Relaxed structures: F-43m AlP(110) on Cmc21 ZrGeTe4(010)

2 cells of AlP(110) on 1 of ZrGeTe4(010), with [1-10] along [100]; the film is strained by +3.4% and +1.5% in the plane and −1.0% along its normal. The learned potential PET-MAD placed the film on the substrate, for up to three pairs of terminations. DFT then relaxed up to 6 Å on each side of the interface, with the rest of the substrate held and the rest of the film rigid, and the same atoms of each slab alone.

The interface (20 Al, 6 Ge, 20 P, 24 Te and 6 Zr atoms), relaxed in r2SCAN+rVV10:
76
Lattice="3.9951 0 0 0 11.0912 0 0 0 56" pbc="T T F"
Te 0.006 10.726 6.796
Te 0.002 2.08 8.034
Te 1.993 8.044 8.391
Zr 1.999 0.023 8.917
Te 1.996 4.697 10.036
Ge 3.994 7.691 10.152
Ge 1.997 2.131 10.836
Te 0.003 10.258 10.954
Zr 0 5.552 12.061
Te 0 2.52 12.579
Te 1.998 7.613 12.912
Te 1.998 5.219 14.245
Te 1.998 10.764 14.838
Te 1.998 2.068 16.171
Te 0 8.065 16.503
Zr 0 0.006 17.022
Te 0 4.695 18.155
Ge 1.998 7.665 18.254
Ge 0 2.119 18.957
Te 1.998 10.241 19.055
Zr 1.998 5.552 20.189
Te 1.998 2.52 20.707
Te 0 7.613 21.04
Te 0 5.219 22.373
Te 0 10.764 22.966
Te 0 2.068 24.299
Te 1.998 8.065 24.631
Zr 2.009 0 25.126
Ge 3.99 7.723 26.439
Te 2.008 4.81 26.45
Ge 2.08 2.155 26.958
Te 3.991 10.307 27.159
Zr 3.995 5.596 28.54
Te 0.139 2.425 28.735
Te 1.799 7.816 29.292
Te 2.023 4.39 30.468
P 3.038 0.398 31.711
Al 1.078 7.324 31.844
P 3.015 6.019 32.139
Al 1.054 1.558 32.154
P 0.976 8.814 33.708
Al 2.984 10.199 33.675
P 1.031 3.198 33.868
Al 3.034 4.517 33.962
P 3.01 0.412 35.706
Al 1.02 7.407 35.673
Al 1.016 1.761 35.764
P 3.022 6.044 35.76
P 1.02 3.229 37.637
Al 3.016 4.585 37.636
P 1.02 8.774 37.637
Al 3.016 10.13 37.636
P 3.017 0.456 39.548
Al 1.019 1.812 39.547
P 3.017 6.002 39.548
Al 1.019 7.358 39.547
P 1.02 3.229 41.46
Al 3.016 4.585 41.459
P 1.02 8.774 41.46
Al 3.016 10.13 41.459
P 3.017 0.456 43.372
Al 1.019 1.812 43.371
P 3.017 6.002 43.372
Al 1.019 7.358 43.371
P 1.024 3.201 45.294
Al 3.021 4.569 45.261
P 1.024 8.746 45.294
Al 3.021 10.114 45.261
P 3.023 0.454 47.19
P 3.023 6 47.19
Al 1.026 1.804 47.263
Al 1.026 7.35 47.263
Al 3.019 4.177 48.659
Al 3.019 9.723 48.659
P 1.024 3.103 49.237
P 1.024 8.648 49.237

The strained slab of F-43m AlP(110) alone (20 Al and 20 P atoms), relaxed in r2SCAN+rVV10:
40
Lattice="3.9951 0 0 0 11.0912 0 0 0 30.72" pbc="T T F"
P 3.034 0.383 6.626
P 3.034 5.928 6.627
Al 1.037 1.458 7.204
Al 1.037 7.003 7.205
Al 3.039 4.629 8.602
Al 3.039 10.175 8.602
P 1.04 3.279 8.675
P 1.04 8.825 8.675
P 3.039 0.48 10.57
Al 1.043 1.847 10.603
P 3.039 6.025 10.57
Al 1.043 7.393 10.603
P 1.041 3.276 12.494
Al 3.038 4.632 12.492
P 1.041 8.821 12.494
Al 3.038 10.177 12.492
P 3.039 0.503 14.406
Al 1.04 1.859 14.404
P 3.039 6.048 14.406
Al 1.04 7.404 14.404
P 1.041 3.276 16.317
Al 3.038 4.632 16.316
P 1.041 8.821 16.317
Al 3.038 10.177 16.316
P 3.039 0.503 18.229
Al 1.04 1.859 18.228
P 3.039 6.048 18.229
Al 1.04 7.404 18.228
Al 3.042 4.615 20.118
Al 3.042 10.161 20.118
P 1.045 3.248 20.151
P 1.045 8.793 20.151
P 3.045 0.501 22.047
P 3.045 6.046 22.047
Al 1.048 1.851 22.12
Al 1.048 7.397 22.12
Al 3.041 4.224 23.516
Al 3.041 9.77 23.516
P 1.045 3.15 24.094
P 1.045 8.695 24.094
